Relaxed structures: Im-3m W(110) on P4/mmm MnPd(110)

6 cells of W(110) on 3 of MnPd(110), with [1-1-3] along [1-11]; the film is strained by +4.0% and −1.4% in the plane and −0.7% along its normal. The learned potential PET-MAD placed the film on the substrate, for up to three pairs of terminations. DFT then relaxed up to 6 Å on each side of the interface, with the rest of the substrate held and the rest of the film rigid, and the same atoms of each slab alone.

The interface (Mn18Pd18W36), relaxed in r2SCAN+rVV10:
72
Lattice="3.5995 4.0187 0 -7.1991 4.0187 0 0 0 38.4" pbc="T T F"
Mn -3.6 2.009 7.554
Mn 0 2.009 7.554
Pd -5.399 4.019 7.554
Pd -1.8 4.019 7.554
Pd 1.8 4.019 7.554
Mn -3.6 6.028 7.554
Mn 0 0 9.564
Pd -1.8 2.009 9.564
Pd 1.8 2.009 9.564
Mn -3.599 4.019 9.564
Mn 0 4.019 9.564
Pd -1.8 6.028 9.564
Mn -3.6 2.009 11.573
Mn 0 2.009 11.573
Pd -5.399 4.019 11.573
Pd -1.8 4.019 11.573
Pd 1.8 4.019 11.573
Mn -3.6 6.028 11.573
Mn 0.003 0.013 13.572
Pd -1.8 2.009 13.565
Pd 1.797 2.028 13.577
Mn -3.602 4.006 13.572
Mn 0 4.019 13.623
Pd -1.797 6.009 13.577
Pd -1.873 3.91 15.587
Pd -5.399 4.019 15.551
Pd 1.873 4.127 15.587
Mn -3.6 6.028 15.551
Mn 0.069 2.068 15.655
Mn -0.069 5.969 15.655
Pd 2.04 2.308 17.595
Mn 0 4.018 17.583
Pd -2.041 5.728 17.596
Pd -1.8 2.009 17.716
Mn -3.946 3.78 17.734
Mn -6.854 4.256 17.733
W -0.264 2.654 19.929
W -2.584 4.043 19.928
W 2.58 3.995 19.927
W 0.26 5.385 19.929
W -5.104 5.305 19.977
W -2.098 6.753 19.977
W 0.586 0.672 22.145
W -1.802 2.01 22.123
W -4.189 3.348 22.145
W 1.193 3.348 22.137
W -1.197 4.691 22.138
W -3.601 6.029 22.143
W -2.697 4.019 24.349
W 2.693 4.019 24.349
W -0.304 2.679 24.356
W -5.102 5.359 24.351
W 0.3 5.359 24.356
W -2.101 6.698 24.351
W 0.598 0.67 26.565
W -1.801 2.01 26.565
W -4.201 3.349 26.565
W 1.198 3.35 26.565
W -1.202 4.689 26.565
W -3.601 6.029 26.565
W -0.298 2.68 28.776
W -2.698 4.019 28.776
W 2.701 4.019 28.776
W -5.098 5.359 28.776
W 0.302 5.359 28.776
W -2.098 6.698 28.776
W -1.793 2.009 30.908
W -4.192 3.348 30.908
W 1.207 3.348 30.908
W -6.592 4.688 30.908
W -1.193 4.688 30.908
W -3.592 6.027 30.908

The strained slab of Im-3m W(110) alone (W36), relaxed in r2SCAN+rVV10:
36
Lattice="3.5995 4.0187 0 -7.1991 4.0187 0 0 0 24" pbc="T T F"
W -0.301 2.684 6.526
W -2.7 4.023 6.526
W 2.699 4.023 6.526
W -5.1 5.363 6.526
W 0.299 5.363 6.526
W -2.1 6.703 6.526
W 0.598 0.673 8.667
W -1.801 2.013 8.667
W -4.201 3.352 8.667
W 1.198 3.352 8.667
W -1.201 4.692 8.667
W -3.601 6.031 8.667
W -0.302 2.682 10.894
W -2.702 4.022 10.894
W 2.698 4.022 10.894
W -5.101 5.361 10.894
W 0.298 5.361 10.894
W -2.102 6.701 10.894
W 0.597 0.673 13.108
W -1.802 2.013 13.108
W -4.202 3.352 13.108
W 1.197 3.352 13.108
W -1.202 4.692 13.108
W -3.602 6.031 13.108
W -0.299 2.682 15.32
W -2.699 4.022 15.32
W 2.701 4.022 15.32
W -5.098 5.362 15.32
W 0.301 5.362 15.32
W -2.099 6.701 15.32
W -1.793 2.011 17.451
W -4.193 3.351 17.451
W 1.206 3.351 17.451
W -6.593 4.69 17.451
W -1.194 4.69 17.451
W -3.593 6.03 17.451
